Relaxed structures from a DFT study of the aqueous cleavage of the Ge-S bond of GeH2(OH)-SGeH3 (a cluster model of GeS2) by HCl; 3 further explicit waters, its parts already together

They can include metastable forms and fragments. Learned potentials proposed many of the starting structures.

The reactants' complex (1 Cl, 2 Ge, 13 H, 4 O and 1 S atoms, singlet), relaxed in B3LYP-D4 in a continuum of water:
21
pbc="F F F"
O 0.855 -1.592 0.032
Ge 1.67 -1.117 -1.528
S 0.715 0.735 -2.373
Ge 1.076 2.216 -0.682
Cl 1.907 -0.357 2.629
O -1.596 -1.191 0.563
O -1.141 0.16 2.692
O -2.402 0.341 -1.355
H 1.277 -1.181 0.838
H 1.37 -2.25 -2.509
H 3.139 -0.846 -1.189
H 2.536 2.067 -0.233
H 0.092 1.905 0.451
H 0.799 3.582 -1.325
H -1.515 -0.236 3.494
H -0.621 -1.4 0.285
H -1.979 -0.59 -0.168
H -1.504 -0.639 1.427
H -0.158 0.03 2.766
H -1.547 0.475 -1.819
H -2.972 -0.111 -1.998

The products' complex (1 Cl, 2 Ge, 13 H, 4 O and 1 S atoms, singlet), relaxed in B3LYP-D4 in a continuum of water:
21
pbc="F F F"
O 1.945 0.255 0.852
Ge 2.161 -1.503 1.103
S -0.653 -1.81 -2.341
Ge -2.372 -1.122 -1.017
Cl 0.16 -2.323 1.594
O -0.028 1.712 2.087
O -0.863 2.63 -0.374
O 1.015 0.992 -1.56
H 1.645 0.485 -0.074
H 3.005 -1.679 2.361
H 2.576 -2.194 -0.196
H -3.347 -0.48 -2.014
H -2.975 -2.358 -0.335
H -1.846 -0.106 0.003
H -1.74 2.248 -0.536
H 0.006 -2.469 -1.365
H 0.38 2.395 2.641
H 0.726 1.168 1.752
H -0.636 2.353 0.548
H 0.535 0.21 -1.9
H 0.306 1.597 -1.228

An intermediate (1 Cl, 2 Ge, 13 H, 4 O and 1 S atoms, singlet), relaxed in B3LYP-D4 in a continuum of water:
21
pbc="F F F"
O -0.908 -0.912 -1.183
Ge -0.67 -1.088 0.755
S 1.264 -0.025 1.059
Ge 0.486 1.935 1.9
Cl 1.598 1.043 -3.849
O -0.881 1.525 -2.063
O 1.013 -1.768 -2.698
O -0.828 -1.511 3.216
H -0.162 -1.323 -1.745
H -1.927 -0.317 1.13
H -0.548 -2.604 0.766
H -0.34 2.653 0.821
H 1.76 2.713 2.257
H -0.369 1.622 3.137
H -0.963 0.058 -1.497
H -0.633 2.122 -1.338
H -0.073 1.468 -2.639
H 1.78 -2.061 -2.18
H 1.286 -0.9 -3.098
H -0.848 -0.665 3.693
H -0.038 -1.963 3.555

A reactant or product on its own (1 Cl, 1 Ge, 3 H and 1 O atoms, singlet), relaxed in B3LYP-D4 in a continuum of water:
6
pbc="F F F"
O 0.538 1.305 -0.172
Ge -0.121 -0.365 -0.25
Cl 0.627 -1.413 1.55
H 0.048 1.867 0.45
H -1.645 -0.369 -0.131
H 0.553 -1.023 -1.448
